Relaxed point defects in MgTi2O5 (Cmcm)

Each is one defect in a periodic cell, named by the atoms that it adds and removes. Nearby atoms may have rearranged, and its site needn't be the most stable one. Unless it was free, the lattice is the bulk crystal's, which may come from another functional.

V in place of one Mg atom (Mg9O50Ti20V, charge +3), loosely relaxed in r2SCAN:
80
Lattice="0 -9.7247 0 0 0 10.0147 -9.3217 -4.8624 0" pbc="T T T"
O -9.319 -11.584 0.649
Ti -7.444 -10.983 0.568
O -7.457 -6.676 0.627
Ti -9.315 -6.238 0.645
Ti -1.866 -6.12 0.567
O -1.862 -1.817 0.625
O -5.639 -11.529 0.72
Ti -3.746 -11.025 0.698
O -3.677 -6.667 0.721
Ti -5.564 -6.165 0.698
O -7.49 -9.271 1.124
O -3.706 -9.276 1.129
O -5.614 -4.414 1.128
O -1.836 -4.409 1.124
O 0 -9.188 1.254
O -7.663 -12.037 2.503
Mg -3.72 -7.852 2.501
V -0.002 -7.915 2.501
Mg -7.45 -7.831 2.5
O -1.658 -7.175 2.501
O -5.599 -6.994 2.502
Mg -5.597 -2.99 2.501
Mg -1.869 -2.97 2.502
O -3.719 -2.131 2.502
O 0 -2.06 2.503
O 0.001 -9.188 3.75
O -7.489 -9.27 3.879
O -3.707 -9.276 3.875
O -5.614 -4.414 3.875
O -1.833 -4.41 3.879
O -5.639 -11.53 4.284
Ti -3.747 -11.027 4.304
O -3.678 -6.668 4.282
Ti -5.565 -6.163 4.305
O -9.32 -11.586 4.353
Ti -7.445 -10.983 4.433
O -7.457 -6.676 4.377
Ti -9.316 -6.237 4.36
Ti -1.867 -6.12 4.437
O -1.862 -1.818 4.379
O -7.459 -12.761 5.648
O -5.583 -7.902 5.607
O -9.32 -7.844 5.596
O -3.738 -3.042 5.605
Ti -3.731 -8.464 5.681
Ti -7.436 -8.385 5.671
Ti -0.002 -8.357 5.72
O -1.861 -7.9 5.652
Ti -5.597 -3.601 5.682
Ti -1.89 -3.518 5.672
O -7.46 -10.167 6.148
O -3.766 -10.201 6.128
O -9.32 -5.271 6.066
O -5.553 -5.339 6.127
O -1.858 -5.304 6.148
O -5.583 -12.503 7.508
O -9.319 -12.44 7.509
Mg -7.408 -11.624 7.509
Mg -3.749 -11.628 7.51
O -7.465 -7.601 7.509
O -3.737 -7.64 7.509
Mg -5.572 -6.766 7.51
Mg -1.911 -6.762 7.509
Mg -9.32 -6.696 7.51
O -1.855 -2.737 7.508
O -7.457 -10.166 8.869
O -3.765 -10.2 8.89
O -5.551 -5.338 8.89
O -1.855 -5.303 8.869
O -9.319 -5.27 8.954
Ti -3.73 -8.463 9.337
Ti -7.436 -8.382 9.348
Ti -0.002 -8.355 9.298
Ti -5.596 -3.601 9.336
Ti -1.889 -3.519 9.347
O -7.459 -12.761 9.37
O -5.582 -7.902 9.412
O -1.861 -7.899 9.366
O -9.321 -7.844 9.422
O -3.738 -3.041 9.411

V in place of one Mg atom (Mg9O50Ti20V, charge +1, atomic moments summing to 1.9 μB), loosely relaxed in r2SCAN:
80
Lattice="0 -9.7247 0 0 0 10.0147 -9.3217 -4.8624 0" pbc="T T T"
Ti -7.441 -11.008 0.637
O -7.457 -6.677 0.623
Ti -1.87 -6.147 0.638
O -1.859 -1.814 0.628
O -9.319 -11.555 0.658
O -5.603 -11.536 0.658
Ti -3.726 -11.021 0.679
O -3.714 -6.673 0.657
Ti -9.316 -6.168 0.669
Ti -5.585 -6.158 0.679
O -7.457 -9.269 1.131
O -3.723 -9.269 1.13
O -5.6 -4.406 1.13
O -1.865 -4.408 1.131
O -9.317 -14.111 1.157
V -9.32 -12.696 2.501
O -7.508 -11.9 2.503
Mg -7.455 -7.824 2.501
Mg -3.727 -7.829 2.502
O -9.318 -6.973 2.503
O -5.597 -6.979 2.501
O -1.81 -7.039 2.5
Mg -5.592 -2.967 2.502
Mg -1.862 -2.961 2.501
O -3.722 -2.118 2.503
O -9.32 -14.111 3.848
O -7.455 -9.269 3.872
O -3.722 -9.27 3.873
O -5.6 -4.406 3.874
O -1.866 -4.407 3.871
O -5.604 -11.536 4.348
Ti -3.727 -11.022 4.324
O -3.714 -6.674 4.345
O 0.001 -6.692 4.344
Ti -9.316 -6.171 4.332
Ti -5.585 -6.158 4.326
Ti -7.443 -11.008 4.365
O -7.456 -6.676 4.379
Ti -1.87 -6.144 4.368
O -1.86 -1.816 4.378
O -7.459 -12.764 5.639
O -9.321 -7.891 5.617
O -5.591 -7.906 5.626
O -1.861 -7.903 5.639
O -3.729 -3.043 5.623
Ti -7.457 -8.417 5.673
Ti -3.733 -8.441 5.678
Ti -0.003 -8.413 5.694
Ti -5.594 -3.576 5.679
Ti -1.869 -3.551 5.673
O -7.47 -10.18 6.138
O -3.737 -10.186 6.137
O -9.32 -5.306 6.123
O -5.579 -5.323 6.137
O -1.849 -5.318 6.137
O -9.321 -12.462 7.51
O -5.589 -12.479 7.509
Mg -7.442 -11.627 7.509
Mg -3.732 -11.63 7.51
O -7.461 -7.611 7.51
O -3.73 -7.617 7.509
Mg -5.587 -6.769 7.508
Mg -1.878 -6.766 7.509
O -1.86 -2.749 7.508
Mg 0 -1.89 7.509
O -7.468 -10.18 8.881
O -3.736 -10.186 8.882
O -5.578 -5.323 8.88
O -1.848 -5.318 8.88
O -0.002 -0.443 8.896
Ti -7.459 -8.414 9.345
Ti -3.734 -8.438 9.34
Ti -0.002 -8.409 9.32
Ti -5.594 -3.578 9.339
Ti -1.869 -3.555 9.345
O -7.458 -12.765 9.379
O -5.592 -7.905 9.393
O -1.862 -7.902 9.381
O -3.729 -3.042 9.394
O -0.001 -3.03 9.399

V in place of one Mg atom (Mg9O50Ti20V, charge +2, atomic moments summing to 1 μB), relaxed in r2SCAN:
80
Lattice="0 -9.7247 0 0 0 10.0147 -9.3217 -4.8624 0" pbc="T T T"
Ti -7.43 -10.999 0.617
O -7.459 -6.678 0.629
Ti -1.882 -6.137 0.616
O -1.859 -1.818 0.629
O -9.319 -11.599 0.715
O -5.614 -11.529 0.682
Ti -3.727 -11.021 0.686
O -3.703 -6.668 0.683
Ti -9.317 -6.189 0.673
Ti -5.585 -6.158 0.686
O -7.463 -9.271 1.13
O -3.707 -9.269 1.129
O -5.612 -4.407 1.129
O -1.861 -4.41 1.13
O -9.321 -14.096 1.232
V -9.319 -12.697 2.501
O -7.569 -11.938 2.502
Mg -7.448 -7.827 2.502
Mg -3.723 -7.838 2.502
O -1.747 -7.076 2.501
O -9.321 -6.957 2.502
O -5.595 -6.983 2.501
Mg -5.594 -2.975 2.501
Mg -1.87 -2.967 2.502
O -3.722 -2.12 2.502
O -9.32 -14.096 3.771
O -7.463 -9.271 3.874
O -3.708 -9.27 3.874
O -5.613 -4.407 3.874
O -1.86 -4.41 3.873
O -9.319 -11.6 4.288
O -5.615 -11.53 4.322
Ti -3.727 -11.021 4.317
O -3.703 -6.667 4.32
Ti -9.317 -6.188 4.331
Ti -5.585 -6.158 4.318
Ti -7.431 -10.998 4.386
O -7.459 -6.678 4.374
Ti -1.882 -6.136 4.387
O -1.859 -1.819 4.375
O -7.463 -12.759 5.634
O -5.589 -7.905 5.617
O -1.858 -7.897 5.636
O -3.732 -3.045 5.616
O 0.001 -3.003 5.607
Ti -7.454 -8.403 5.673
Ti -3.732 -8.448 5.681
Ti -0.002 -8.393 5.688
Ti -5.594 -3.587 5.681
Ti -1.872 -3.541 5.674
O -7.49 -10.178 6.137
O -3.747 -10.191 6.134
O -9.321 -5.29 6.088
O -5.57 -5.329 6.134
O -1.824 -5.316 6.137
O -9.32 -12.476 7.509
O -5.593 -12.486 7.509
Mg -7.439 -11.627 7.509
Mg -3.74 -11.63 7.509
O -7.463 -7.609 7.509
O -3.727 -7.623 7.509
Mg -5.581 -6.769 7.509
Mg -1.88 -6.767 7.509
Mg -9.321 -6.724 7.509
O -1.858 -2.746 7.509
O -7.491 -10.178 8.882
O -3.748 -10.192 8.884
O -9.321 -5.29 8.93
O -5.57 -5.329 8.884
O -1.823 -5.316 8.881
Ti -7.454 -8.402 9.345
Ti -3.732 -8.449 9.337
Ti -0.003 -8.393 9.33
Ti -5.595 -3.586 9.337
Ti -1.872 -3.54 9.344
O -7.463 -12.759 9.384
O -5.589 -7.905 9.401
O -1.858 -7.897 9.382
O -3.732 -3.045 9.401
O 0 -3.003 9.411

V in place of one Mg atom (Mg9O50Ti20V, charge +3), loosely relaxed in HSE06:
80
Lattice="0 -9.7247 0 0 0 10.0147 -9.3217 -4.8624 0" pbc="T T T"
O -9.321 -11.578 0.617
Ti -7.447 -10.982 0.566
O -7.458 -6.68 0.622
Ti -9.315 -6.243 0.641
Ti -1.865 -6.118 0.564
O -1.86 -1.82 0.619
O -5.642 -11.531 0.72
Ti -3.747 -11.025 0.702
O -3.676 -6.669 0.721
Ti -5.561 -6.162 0.702
O -7.489 -9.279 1.115
O -3.705 -9.287 1.122
O -5.612 -4.425 1.122
O -1.833 -4.417 1.115
O 0 -9.179 1.253
O -7.689 -12.037 2.501
Mg -3.718 -7.861 2.501
V 0.001 -7.942 2.502
Mg -7.449 -7.842 2.502
O -1.629 -7.178 2.501
O -5.601 -6.985 2.501
Mg -5.598 -2.999 2.502
Mg -1.869 -2.98 2.502
O -3.717 -2.121 2.502
O 0.001 -2.047 2.502
O 0 -9.18 3.75
O -7.489 -9.28 3.89
O -3.706 -9.287 3.882
O -5.612 -4.425 3.882
O -1.832 -4.417 3.888
O -5.642 -11.53 4.284
Ti -3.748 -11.025 4.301
O -3.676 -6.668 4.281
Ti -5.562 -6.162 4.301
Ti -7.448 -10.984 4.436
O -7.459 -6.679 4.381
O 0.001 -6.716 4.385
Ti -9.315 -6.243 4.362
Ti -1.865 -6.118 4.44
O -1.86 -1.82 4.385
O -5.582 -7.9 5.598
O -9.32 -7.838 5.586
O -3.738 -3.039 5.597
O -7.456 -12.76 5.653
Ti -3.729 -8.468 5.683
Ti -7.429 -8.382 5.669
Ti -0.002 -8.35 5.722
O -1.863 -7.898 5.656
Ti -5.597 -3.606 5.684
Ti -1.897 -3.519 5.67
O -9.321 -5.258 6.048
O -7.452 -10.157 6.139
O -3.768 -10.192 6.122
O -5.552 -5.33 6.121
O -1.866 -5.295 6.141
O -5.577 -12.515 7.509
O -9.32 -12.449 7.509
Mg -7.402 -11.617 7.508
Mg -3.748 -11.619 7.51
O -3.744 -7.652 7.509
O -7.467 -7.614 7.51
Mg -5.574 -6.759 7.509
Mg -1.919 -6.755 7.509
Mg -9.32 -6.683 7.509
O -1.853 -2.75 7.509
O -7.451 -10.157 8.877
O -3.768 -10.192 8.897
O -5.552 -5.33 8.896
O -1.864 -5.294 8.877
O -9.32 -5.259 8.971
Ti -3.729 -8.467 9.335
Ti -7.429 -8.383 9.349
Ti -0.002 -8.351 9.296
Ti -5.597 -3.607 9.334
Ti -1.897 -3.519 9.348
O -7.456 -12.759 9.364
O -5.582 -7.9 9.421
O -1.863 -7.898 9.361
O -9.32 -7.838 9.432
O -3.739 -3.039 9.421

V in place of one Mg atom (Mg9O50Ti20V, charge +2, atomic moments summing to 1 μB), loosely relaxed in HSE06:
80
Lattice="0 -9.7247 0 0 0 10.0147 -9.3217 -4.8624 0" pbc="T T T"
Ti -7.428 -11 0.616
O -7.464 -6.679 0.624
Ti -1.885 -6.136 0.616
O -1.855 -1.818 0.623
O -9.32 -11.607 0.723
O -5.615 -11.53 0.678
Ti -3.724 -11.02 0.688
O -3.703 -6.668 0.679
Ti -9.317 -6.181 0.679
Ti -5.586 -6.158 0.688
O -7.462 -9.283 1.122
O -3.705 -9.28 1.12
O -5.614 -4.418 1.12
O -1.86 -4.42 1.122
O -9.321 -14.087 1.232
V -9.32 -12.697 2.501
O -7.585 -11.941 2.501
Mg -7.448 -7.837 2.502
Mg -3.721 -7.846 2.501
O -1.733 -7.079 2.501
O -5.596 -6.975 2.501
O -9.32 -6.946 2.502
Mg -5.596 -2.984 2.502
Mg -1.87 -2.974 2.502
O -3.722 -2.112 2.502
O -9.32 -14.088 3.771
O -7.462 -9.283 3.882
O -3.705 -9.28 3.883
O -5.614 -4.418 3.883
O -1.859 -4.42 3.882
O -9.321 -11.607 4.281
O -5.615 -11.53 4.326
Ti -3.725 -11.019 4.315
O -3.703 -6.668 4.324
Ti -9.317 -6.18 4.325
Ti -5.587 -6.158 4.315
Ti -7.428 -11 4.387
O -7.464 -6.678 4.379
Ti -1.885 -6.136 4.387
O -1.855 -1.817 4.38
O -7.463 -12.759 5.629
O -9.32 -7.858 5.597
O -5.589 -7.905 5.612
O -1.855 -7.896 5.63
O -3.73 -3.043 5.611
Ti -3.732 -8.451 5.681
Ti -7.454 -8.405 5.673
Ti -0.001 -8.394 5.69
Ti -5.594 -3.588 5.682
Ti -1.872 -3.54 5.674
O -7.49 -10.17 6.126
O -3.746 -10.182 6.125
O -5.572 -5.319 6.124
O -1.827 -5.307 6.125
O 0 -0.418 6.077
O -5.593 -12.496 7.509
Mg -7.44 -11.621 7.509
Mg -3.74 -11.623 7.509
O -7.465 -7.62 7.509
O -3.727 -7.633 7.509
O 0.001 -7.625 7.509
Mg -5.582 -6.761 7.509
Mg -1.88 -6.758 7.508
O -1.856 -2.757 7.509
Mg 0.001 -1.852 7.509
O -7.49 -10.171 8.892
O -3.746 -10.182 8.894
O -5.573 -5.32 8.893
O -1.826 -5.308 8.892
O 0.001 -0.418 8.941
Ti -7.454 -8.405 9.344
Ti -3.732 -8.45 9.336
Ti -0.001 -8.394 9.327
Ti -5.594 -3.589 9.336
Ti -1.872 -3.541 9.344
O -7.463 -12.759 9.389
O -9.32 -7.857 9.422
O -5.589 -7.905 9.406
O -1.855 -7.896 9.387
O -3.731 -3.043 9.407

V in place of one Mg atom (Mg9O50Ti20V, charge +1, atomic moments summing to 1.9 μB), loosely relaxed in HSE06:
80
Lattice="0 -9.7247 0 0 0 10.0147 -9.3217 -4.8624 0" pbc="T T T"
O -5.601 -11.537 0.65
Ti -7.438 -11.007 0.64
O -7.464 -6.677 0.618
O -3.717 -6.674 0.65
Ti -1.872 -6.147 0.643
O -1.857 -1.814 0.622
O -9.319 -11.563 0.664
Ti -3.723 -11.018 0.678
Ti -9.317 -6.161 0.667
Ti -5.587 -6.158 0.68
O -7.457 -9.279 1.123
O -3.717 -9.278 1.122
O -5.604 -4.417 1.121
O -1.863 -4.418 1.122
O -9.318 -14.112 1.151
V -9.32 -12.693 2.502
O -7.512 -11.895 2.502
Mg -7.455 -7.831 2.502
Mg -3.725 -7.835 2.503
O -9.318 -6.952 2.503
O -5.597 -6.97 2.502
O -1.805 -7.033 2.5
Mg -5.592 -2.973 2.501
Mg -1.861 -2.968 2.501
O -3.721 -2.107 2.502
O -9.32 -14.112 3.855
O -7.456 -9.28 3.882
O -3.717 -9.279 3.882
O -5.604 -4.416 3.881
O -1.863 -4.417 3.88
Ti -3.724 -11.02 4.324
O 0.001 -6.699 4.338
Ti -9.316 -6.164 4.335
Ti -5.587 -6.156 4.325
O -5.602 -11.537 4.354
Ti -7.44 -11.01 4.361
O -7.462 -6.676 4.384
O -3.717 -6.674 4.353
Ti -1.872 -6.144 4.364
O -1.856 -1.816 4.384
O -7.46 -12.765 5.632
O -9.32 -7.886 5.61
O -5.589 -7.905 5.62
O -1.859 -7.902 5.634
O -3.73 -3.043 5.617
Ti -7.455 -8.416 5.674
Ti -3.731 -8.442 5.681
Ti -0.003 -8.42 5.694
Ti -5.595 -3.579 5.68
Ti -1.871 -3.552 5.674
O -7.47 -10.171 6.126
O -3.735 -10.177 6.128
O -5.583 -5.314 6.128
O -1.849 -5.309 6.125
O 0.001 -0.437 6.118
O -5.59 -12.488 7.508
Mg -7.445 -11.62 7.508
Mg -3.732 -11.623 7.509
O -7.461 -7.623 7.51
O -3.729 -7.625 7.51
O 0 -7.614 7.511
Mg -5.588 -6.762 7.509
Mg -1.877 -6.757 7.509
O -1.86 -2.761 7.508
Mg 0 -1.885 7.509
O -7.469 -10.172 8.892
O -3.735 -10.177 8.89
O -5.582 -5.314 8.89
O -1.848 -5.309 8.892
O -0.001 -0.437 8.9
Ti -7.456 -8.416 9.344
Ti -3.732 -8.441 9.338
Ti -0.003 -8.418 9.321
Ti -5.595 -3.578 9.337
Ti -1.87 -3.555 9.344
O -7.459 -12.765 9.385
O -9.32 -7.886 9.406
O -5.589 -7.906 9.399
O -1.859 -7.902 9.387
O -3.729 -3.042 9.4
